Relaxed structures: I4/mmm Pt2Si(101) on Cmcm CrB(010)

3 cells of Pt2Si(101) on 5 of CrB(010), with [11-1] along [101]; the film is strained by +2.0% and −2.1% in the plane and +0.2% along its normal. The learned potential PET-MAD placed the film on the substrate, for up to three pairs of terminations. DFT then relaxed up to 6 Å on each side of the interface, with the rest of the substrate held and the rest of the film rigid, and the same atoms of each slab alone.

The strained slab of I4/mmm Pt2Si(101) alone (24 Pt and 12 Si atoms), relaxed in r2SCAN+rVV10:
36
Lattice="2.8986 2.9047 0 -8.6958 5.8094 0 0 0 24" pbc="T T F"
Pt -0.603 4.211 6.512
Pt -4.467 5.179 6.512
Pt -8.332 6.147 6.511
Si -1.253 1.962 7.022
Si -2.219 5.835 7.022
Si -6.084 6.803 7.022
Pt 1.017 2.591 7.945
Pt -2.848 3.56 7.946
Pt -6.713 4.528 7.946
Pt -1.209 1.938 9.536
Pt -2.175 5.811 9.537
Pt -6.04 6.779 9.536
Si 1.054 2.599 10.366
Si -2.811 3.567 10.366
Si -6.676 4.535 10.366
Pt -0.555 4.229 11.177
Pt -4.419 5.197 11.177
Pt -8.284 6.165 11.177
Pt 1.099 2.723 12.822
Pt -2.766 3.691 12.822
Pt -6.63 4.659 12.822
Si 0.452 0.478 13.629
Si -0.514 4.351 13.629
Si -4.379 5.319 13.629
Pt -1.155 2.11 14.458
Pt -2.121 5.983 14.458
Pt -5.986 6.951 14.458
Pt 0.481 0.488 16.036
Pt -0.486 4.361 16.036
Pt -4.35 5.329 16.036
Si -1.115 2.083 17
Si -2.081 5.956 17
Si -5.946 6.924 17
Pt 1.132 2.74 17.48
Pt -2.733 3.708 17.48
Pt -6.598 4.676 17.48

The interface (30 B, 30 Cr, 24 Pt and 12 Si atoms), relaxed in r2SCAN+rVV10:
96
Lattice="2.8986 2.9047 0 -8.6958 5.8094 0 0 0 38.4" pbc="T T F"
B -3.621 2.905 7.599
B -0.722 2.905 7.599
B 2.176 2.904 7.599
B -6.52 5.809 7.599
B -3.621 5.809 7.599
Cr -2.172 1.452 7.95
Cr 0.727 1.452 7.95
Cr -5.07 4.357 7.95
Cr -2.172 4.357 7.95
Cr -5.07 7.262 7.95
Cr -3.623 2.903 9.676
Cr -0.725 2.903 9.676
Cr 2.174 2.903 9.676
Cr -6.522 5.808 9.676
Cr -3.623 5.808 9.676
B 0.724 1.451 10.227
B -5.073 4.356 10.227
B -2.174 4.356 10.227
B 0.724 4.356 10.227
B -5.073 7.26 10.227
B -0.725 1.452 11.285
B -3.624 4.357 11.285
B -0.725 4.357 11.285
B -6.522 7.261 11.285
B -3.624 7.261 11.285
Cr -2.174 2.905 11.902
Cr 0.725 2.905 11.902
Cr -7.971 5.809 11.902
Cr -5.073 5.809 11.902
Cr -2.174 5.809 11.902
Cr -0.717 1.449 13.54
Cr -3.621 4.353 13.533
Cr -0.723 4.356 13.531
Cr -6.528 7.262 13.539
Cr -3.625 7.257 13.529
B -5.075 5.803 14.144
B -2.172 2.905 14.151
B 0.732 2.901 14.162
B -7.978 5.81 14.159
B -2.171 5.805 14.156
B -3.615 2.903 15.169
B -0.721 2.91 15.158
B 2.173 2.898 15.201
B -6.525 5.802 15.155
B -3.629 5.804 15.162
Cr 0.721 1.45 15.827
Cr -2.165 1.454 15.787
Cr -5.074 4.346 15.791
Cr -2.173 4.36 15.811
Cr -5.074 7.254 15.779
Cr -3.592 2.928 17.417
Cr -0.728 2.921 17.358
Cr -6.517 5.8 17.364
Cr -3.645 5.804 17.396
Cr 2.173 2.874 17.497
B 0.719 4.357 17.916
B -5.036 7.271 17.891
B -5.102 4.333 17.969
B -2.175 4.369 18.014
B 0.696 1.446 18.082
Pt -0.948 1.68 19.666
Pt -2.083 5.777 19.669
Pt -5.9 6.768 19.725
Si -2.644 3.4 20.157
Si 1.197 2.484 20.545
Si -6.528 4.482 20.489
Pt -0.455 4.09 21.254
Pt -4.243 5.074 21.308
Pt -8.101 6.036 21.421
Pt -2.626 3.411 22.877
Pt 1.226 2.498 22.981
Pt -6.461 4.397 22.962
Si -0.397 4.108 23.717
Si -4.203 5.044 23.741
Si -8.085 6.023 23.795
Pt -1.004 1.841 24.566
Pt -1.97 5.714 24.566
Pt -5.835 6.683 24.566
Pt -0.316 4.209 26.21
Pt -4.181 5.177 26.21
Pt -8.046 6.145 26.21
Si -0.963 1.964 27.018
Si -1.929 5.837 27.018
Si -5.794 6.805 27.018
Pt 1.294 2.628 27.847
Pt -2.571 3.596 27.847
Pt -6.435 4.564 27.847
Pt -0.935 1.974 29.424
Pt -1.901 5.847 29.424
Pt -5.766 6.815 29.424
Si 1.335 2.601 30.389
Si -2.53 3.569 30.389
Si -6.395 4.537 30.389
Pt -0.284 4.226 30.868
Pt -4.149 5.194 30.868
Pt -8.014 6.162 30.868
